Relaxed structures: Fm-3m Pd(110) on F-43m AgI(110)

3 cells of Pd(110) on 1 of AgI(110), with [1-1-2] along [1-10]; the film is strained by −3.5% and −3.5% in the plane and +4.9% along its normal. The learned potential PET-MAD placed the film on the substrate, for up to three pairs of terminations. DFT then relaxed up to 6 Å on each side of the interface, with the rest of the substrate held and the rest of the film rigid, and the same atoms of each slab alone.

The interface (8 Ag, 8 I and 27 Pd atoms), relaxed in r2SCAN+rVV10:
43
Lattice="4.6049 0 0 0 6.5123 0 0 0 43.2" pbc="T T F"
I 4.21 1.716 7.047
Ag 1.869 2.559 8.377
Ag 0.273 0.201 9.273
I 2.484 5.031 9.554
I 0 1.628 11.752
Ag 2.302 3.256 11.752
Ag 0 0 14.055
I 2.302 4.884 14.055
I 0 1.628 16.357
Ag 2.302 3.256 16.357
Ag 0 0 18.66
I 2.302 4.884 18.66
I 0.005 2.11 20.546
Ag 2.258 2.482 22.195
I 2.629 5.264 22.861
Ag 4.574 1.181 23.201
Pd 3.739 3.474 24.565
Pd 2.249 1.255 24.715
Pd 0.77 5.541 24.702
Pd 4.547 1.299 26.086
Pd 1.507 3.418 26.118
Pd 3.079 5.599 26.162
Pd 2.264 1.265 27.569
Pd 3.816 3.433 27.566
Pd 0.754 5.603 27.562
Pd 4.576 1.259 28.991
Pd 1.509 3.43 29.014
Pd 3.042 5.601 29.015
Pd 2.274 1.258 30.454
Pd 3.809 3.429 30.454
Pd 0.739 5.6 30.454
Pd 4.576 1.258 31.877
Pd 1.506 3.429 31.877
Pd 3.041 5.599 31.877
Pd 2.275 1.26 33.324
Pd 3.81 3.431 33.324
Pd 0.74 5.602 33.324
Pd 4.578 1.258 34.788
Pd 1.508 3.429 34.788
Pd 3.043 5.599 34.788
Pd 2.276 1.256 36.167
Pd 3.811 3.426 36.167
Pd 0.741 5.597 36.167

The slab of F-43m AgI(110) alone (8 Ag and 8 I atoms), relaxed in r2SCAN+rVV10:
16
Lattice="4.6049 0 0 0 6.5123 0 0 0 30.24" pbc="T T F"
I 4.21 1.716 6.96
Ag 1.869 2.559 8.291
Ag 0.273 0.201 9.187
I 2.484 5.031 9.467
I 0 1.628 11.666
Ag 2.302 3.256 11.666
Ag 0 0 13.968
I 2.302 4.884 13.968
I 0 1.628 16.271
Ag 2.302 3.256 16.271
Ag 0 0 18.573
I 2.302 4.884 18.573
I 4.389 1.761 20.777
Ag 1.992 3.451 21.038
Ag 0.417 5.799 21.946
I 2.68 4.945 23.28

The strained slab of Fm-3m Pd(110) alone (27 Pd atoms), relaxed in r2SCAN+rVV10:
27
Lattice="4.6049 0 0 0 6.5123 0 0 0 25.6" pbc="T T F"
Pd 2.282 1.265 7.084
Pd 3.817 3.435 7.084
Pd 0.747 5.606 7.084
Pd 4.583 1.265 8.464
Pd 1.513 3.436 8.464
Pd 3.048 5.607 8.464
Pd 2.279 1.266 9.928
Pd 3.814 3.437 9.928
Pd 0.744 5.607 9.928
Pd 4.582 1.266 11.373
Pd 1.512 3.437 11.373
Pd 3.047 5.607 11.373
Pd 2.28 1.266 12.803
Pd 3.815 3.437 12.803
Pd 0.745 5.608 12.803
Pd 4.582 1.266 14.226
Pd 1.512 3.436 14.226
Pd 3.047 5.607 14.226
Pd 2.281 1.268 15.672
Pd 3.816 3.439 15.672
Pd 0.746 5.609 15.672
Pd 4.584 1.266 17.136
Pd 1.514 3.436 17.136
Pd 3.049 5.607 17.136
Pd 2.282 1.263 18.516
Pd 3.817 3.434 18.516
Pd 0.747 5.605 18.516
